Relaxed crystal structures

NaTaF6 (Fm-3m), relaxed in r2SCAN:
{"group": "Fm-3m", "cell": {"a": 8.353}, "sites": [["Na", "4a", 0, 0, 0], ["Ta", "4b", 0.5, 0.5, 0.5], ["F", "24e", 0.2719, 0, 0]]}

KTaF6 (Fm-3m), relaxed in r2SCAN:
{"group": "Fm-3m", "cell": {"a": 9.1}, "sites": [["K", "4a", 0, 0, 0], ["Ta", "4b", 0.5, 0.5, 0.5], ["F", "24e", 0.2905, 0, 0]]}

RbTaF6 (Fm-3m), relaxed in r2SCAN:
{"group": "Fm-3m", "cell": {"a": 9.439}, "sites": [["Rb", "4a", 0, 0, 0], ["Ta", "4b", 0.5, 0.5, 0.5], ["F", "24e", 0.298, 0, 0]]}

RbTaF6 (R-3), relaxed in r2SCAN:
{"group": "R-3", "cell": {"a": 7.626, "c": 7.742}, "sites": [["Rb", "3b", 0, 0, 0.5], ["Ta", "3a", 0, 0, 0], ["F", "18f", 0.0603, 0.2252, 0.1455]]}

CsTaF6 (Fm-3m), relaxed in r2SCAN:
{"group": "Fm-3m", "cell": {"a": 9.851}, "sites": [["Cs", "4a", 0, 0, 0], ["Ta", "4b", 0.5, 0.5, 0.5], ["F", "24e", 0.3064, 0, 0]]}

CsTaF6 (F-43m), relaxed in r2SCAN:
{"group": "F-43m", "cell": {"a": 9.25}, "sites": [["Cs", "4c", 0.25, 0.25, 0.25], ["Ta", "4a", 0, 0, 0], ["F", "24f", 0.2061, 0, 0]]}

CsAsF6 (F-43m), relaxed in r2SCAN:
{"group": "F-43m", "cell": {"a": 9.051}, "sites": [["Cs", "4c", 0.25, 0.25, 0.25], ["As", "4a", 0, 0, 0], ["F", "24f", 0.1924, 0, 0]]}

CsAuF6 (F-43m), relaxed in r2SCAN:
{"group": "F-43m", "cell": {"a": 9.107}, "sites": [["Cs", "4c", 0.25, 0.25, 0.25], ["Au", "4a", 0, 0, 0], ["F", "24f", 0.2098, 0, 0]]}

CsOsF6 (F-43m), relaxed in r2SCAN:
{"group": "F-43m", "cell": {"a": 9.139}, "sites": [["Cs", "4c", 0.25, 0.25, 0.25], ["Os", "4a", 0, 0, 0], ["F", "24f", 0.2067, 0, 0]]}

CsAuF6 (R-3), relaxed in r2SCAN:
{"group": "R-3", "cell": {"a": 7.857, "c": 7.976}, "sites": [["Cs", "3b", 0, 0, 0.5], ["Au", "3a", 0, 0, 0], ["F", "18f", 0.0484, 0.2164, 0.1409]]}
